Relaxed structures from a DFT study of CH3CCHC adsorbed on Rh(111)

They can include metastable forms and reference structures, such as a clean host or a free molecule. Learned potentials proposed many of the starting structures, and made any amorphous part.

A slab (C4H4Rh64), relaxed in rev-vdW-DF2 with the first 32 atoms held:
72
Lattice="10.7803 0 0 -5.3901 9.336 0 0 0 22.5" pbc="T T F"
Rh 0 1.556 6
Rh 2.695 1.556 6
Rh 5.39 1.556 6
Rh 8.085 1.556 6
Rh -1.347 3.89 6
Rh 1.347 3.89 6
Rh 4.043 3.89 6
Rh 6.738 3.89 6
Rh -2.695 6.224 6
Rh 0 6.224 6
Rh 2.695 6.224 6
Rh 5.39 6.224 6
Rh -4.043 8.558 6
Rh -1.348 8.558 6
Rh 1.348 8.558 6
Rh 4.043 8.558 6
Rh 1.347 0.778 8.2
Rh 4.043 0.778 8.2
Rh 6.738 0.778 8.2
Rh 9.433 0.778 8.2
Rh 0 3.112 8.2
Rh 2.695 3.112 8.2
Rh 5.39 3.112 8.2
Rh 8.085 3.112 8.2
Rh -1.347 5.446 8.2
Rh 1.347 5.446 8.2
Rh 4.043 5.446 8.2
Rh 6.738 5.446 8.2
Rh -2.695 7.78 8.2
Rh 0 7.78 8.2
Rh 2.695 7.78 8.2
Rh 5.39 7.78 8.2
Rh 1.345 2.348 10.347
Rh 2.683 0.006 10.365
Rh 5.389 0.002 10.361
Rh 8.088 0.001 10.379
Rh 10.759 0.002 10.366
Rh 4.043 2.343 10.36
Rh 6.745 2.33 10.392
Rh 9.429 2.337 10.356
Rh -0.005 4.661 10.369
Rh 2.691 4.679 10.36
Rh 5.392 4.677 10.366
Rh 8.084 4.659 10.372
Rh -1.356 7.001 10.364
Rh 1.34 7.007 10.362
Rh 4.038 7.019 10.375
Rh 6.73 7.006 10.37
Rh 0.107 1.52 12.545
Rh 2.705 1.569 12.537
Rh 5.343 1.567 12.533
Rh 1.383 3.922 12.527
Rh 4.035 3.906 12.527
Rh 6.688 3.922 12.532
Rh -2.701 6.223 12.539
Rh -0.018 6.218 12.533
Rh 2.691 6.232 12.518
Rh 5.372 6.257 12.542
Rh 1.285 8.533 12.525
Rh -4.039 8.551 12.545
Rh -1.368 8.557 12.525
Rh 7.978 1.542 12.64
Rh -1.351 3.939 12.641
Rh 4.037 8.576 12.706
C -1.209 2.318 13.716
C 8.649 0.149 14.344
C 8.87 1.52 14.674
H 1.861 7.893 14.919
C 2.521 8.656 15.365
H 8.403 1.965 15.564
H 3.267 8.105 15.964
H 1.925 9.287 16.045

A slab (C4H4Rh64), relaxed in rev-vdW-DF2 with the first 32 atoms held:
72
Lattice="10.7803 0 0 -5.3901 9.336 0 0 0 22.5" pbc="T T F"
Rh 0 1.556 6
Rh 2.695 1.556 6
Rh 5.39 1.556 6
Rh 8.085 1.556 6
Rh -1.347 3.89 6
Rh 1.347 3.89 6
Rh 4.043 3.89 6
Rh 6.738 3.89 6
Rh -2.695 6.224 6
Rh 0 6.224 6
Rh 2.695 6.224 6
Rh 5.39 6.224 6
Rh -4.043 8.558 6
Rh -1.348 8.558 6
Rh 1.348 8.558 6
Rh 4.043 8.558 6
Rh 1.347 0.778 8.2
Rh 4.043 0.778 8.2
Rh 6.738 0.778 8.2
Rh 9.433 0.778 8.2
Rh 0 3.112 8.2
Rh 2.695 3.112 8.2
Rh 5.39 3.112 8.2
Rh 8.085 3.112 8.2
Rh -1.347 5.446 8.2
Rh 1.347 5.446 8.2
Rh 4.043 5.446 8.2
Rh 6.738 5.446 8.2
Rh -2.695 7.78 8.2
Rh 0 7.78 8.2
Rh 2.695 7.78 8.2
Rh 5.39 7.78 8.2
Rh 2.703 9.332 10.35
Rh -1.348 2.338 10.359
Rh 1.353 2.337 10.368
Rh 4.038 2.335 10.371
Rh 6.732 2.33 10.363
Rh -2.697 4.673 10.364
Rh 0 4.684 10.395
Rh 2.684 4.682 10.37
Rh 5.38 4.669 10.361
Rh -1.351 7.011 10.376
Rh 1.341 7.007 10.355
Rh 4.03 7.005 10.365
Rh 6.733 7.001 10.365
Rh -5.388 9.335 10.359
Rh -2.688 9.33 10.374
Rh -0.014 9.323 10.37
Rh 2.707 1.538 12.542
Rh 0.003 1.556 12.528
Rh 5.38 1.578 12.54
Rh 8.091 1.57 12.535
Rh -1.366 3.857 12.529
Rh 1.345 3.85 12.531
Rh 4.029 3.899 12.541
Rh 6.722 3.885 12.529
Rh -2.759 6.201 12.524
Rh 5.371 6.224 12.536
Rh -4.05 8.565 12.523
Rh 4.08 8.584 12.524
Rh 1.362 8.675 12.545
Rh -0.078 6.155 12.641
Rh 2.733 6.209 12.641
Rh -1.348 8.56 12.708
C 1.397 7.135 13.717
C -0.942 7.454 14.352
C 0.35 6.942 14.674
H -3.02 7.068 14.941
C -2.025 7.245 15.38
H 0.496 6.313 15.563
H -2.112 8.169 15.979
H -1.783 6.411 16.061

A slab (C4H4Rh64), relaxed in rev-vdW-DF2 with the first 32 atoms held:
72
Lattice="10.7803 0 0 -5.3901 9.336 0 0 0 22.5" pbc="T T F"
Rh 0 1.556 6
Rh 2.695 1.556 6
Rh 5.39 1.556 6
Rh 8.085 1.556 6
Rh -1.347 3.89 6
Rh 1.347 3.89 6
Rh 4.043 3.89 6
Rh 6.738 3.89 6
Rh -2.695 6.224 6
Rh 0 6.224 6
Rh 2.695 6.224 6
Rh 5.39 6.224 6
Rh -4.043 8.558 6
Rh -1.348 8.558 6
Rh 1.348 8.558 6
Rh 4.043 8.558 6
Rh 1.347 0.778 8.2
Rh 4.043 0.778 8.2
Rh 6.738 0.778 8.2
Rh 9.433 0.778 8.2
Rh 0 3.112 8.2
Rh 2.695 3.112 8.2
Rh 5.39 3.112 8.2
Rh 8.085 3.112 8.2
Rh -1.347 5.446 8.2
Rh 1.347 5.446 8.2
Rh 4.043 5.446 8.2
Rh 6.738 5.446 8.2
Rh -2.695 7.78 8.2
Rh 0 7.78 8.2
Rh 2.695 7.78 8.2
Rh 5.39 7.78 8.2
Rh 9.421 2.325 10.343
Rh 2.691 -0.001 10.362
Rh 5.383 0.007 10.37
Rh 8.069 0.01 10.364
Rh 10.771 0 10.358
Rh 1.341 2.34 10.362
Rh 4.044 2.344 10.362
Rh 6.736 2.353 10.382
Rh -0.007 4.675 10.362
Rh 2.693 4.676 10.366
Rh 5.401 4.669 10.372
Rh 8.084 4.665 10.372
Rh -4.043 7 10.385
Rh -1.354 7 10.388
Rh 1.331 7.007 10.367
Rh 4.039 7.003 10.362
Rh -0.009 1.565 12.528
Rh 2.695 1.563 12.524
Rh 5.398 1.59 12.535
Rh 8.082 1.583 12.528
Rh 1.398 3.872 12.534
Rh 4.035 3.895 12.527
Rh 2.662 6.237 12.531
Rh 5.317 6.27 12.521
Rh -4.072 8.61 12.531
Rh -1.358 8.614 12.537
Rh 1.323 8.562 12.53
Rh 4.013 8.584 12.526
Rh -1.288 3.841 12.57
Rh 6.749 3.915 12.7
Rh 0.025 6.233 12.675
Rh -2.795 6.31 12.658
C -1.33 5.348 13.784
C 7.091 5.05 14.345
C -2.4 5.569 14.697
H 4.998 5.421 14.902
C 5.99 5.253 15.356
H -2.283 6.213 15.579
H 5.903 4.329 15.956
H 6.215 6.09 16.039

A slab (C4H4Rh64), relaxed in rev-vdW-DF2 with the first 32 atoms held:
72
Lattice="10.7803 0 0 -5.3901 9.336 0 0 0 22.5" pbc="T T F"
Rh 0 1.556 6
Rh 2.695 1.556 6
Rh 5.39 1.556 6
Rh 8.085 1.556 6
Rh -1.347 3.89 6
Rh 1.347 3.89 6
Rh 4.043 3.89 6
Rh 6.738 3.89 6
Rh -2.695 6.224 6
Rh 0 6.224 6
Rh 2.695 6.224 6
Rh 5.39 6.224 6
Rh -4.043 8.558 6
Rh -1.348 8.558 6
Rh 1.348 8.558 6
Rh 4.043 8.558 6
Rh 1.347 0.778 8.2
Rh 4.043 0.778 8.2
Rh 6.738 0.778 8.2
Rh 9.433 0.778 8.2
Rh 0 3.112 8.2
Rh 2.695 3.112 8.2
Rh 5.39 3.112 8.2
Rh 8.085 3.112 8.2
Rh -1.347 5.446 8.2
Rh 1.347 5.446 8.2
Rh 4.043 5.446 8.2
Rh 6.738 5.446 8.2
Rh -2.695 7.78 8.2
Rh 0 7.78 8.2
Rh 2.695 7.78 8.2
Rh 5.39 7.78 8.2
Rh 0.007 0.002 10.371
Rh 2.679 0.005 10.371
Rh 5.381 0.005 10.362
Rh 8.086 0.003 10.364
Rh -1.339 2.327 10.38
Rh 1.35 2.337 10.359
Rh 4.034 2.337 10.372
Rh 6.734 2.339 10.366
Rh -2.696 4.67 10.359
Rh 0 4.66 10.369
Rh 2.692 4.658 10.375
Rh 5.381 4.674 10.367
Rh -4.045 7.014 10.371
Rh -1.353 7.004 10.368
Rh 1.345 7 10.361
Rh 4.039 7.008 10.366
Rh 5.397 1.559 12.54
Rh 8.059 1.562 12.534
Rh -1.399 3.919 12.526
Rh 4.061 3.901 12.531
Rh 6.724 3.901 12.528
Rh -2.704 6.231 12.526
Rh 0 6.225 12.532
Rh 2.691 6.226 12.534
Rh 5.389 6.245 12.531
Rh -1.309 8.532 12.534
Rh 4.015 8.546 12.534
Rh 1.349 8.56 12.525
Rh -0.073 1.539 12.584
Rh 1.33 3.959 12.637
Rh 2.765 1.499 12.675
Rh -4.051 8.551 12.668
C 1.32 2.421 13.773
C 1.923 0.296 14.272
C 0.917 1.33 14.582
H -1.958 8.269 15.07
C -2.687 9.026 15.403
H 0.271 1.348 15.469
H 3.246 0.476 15.955
H -3.386 8.54 16.109
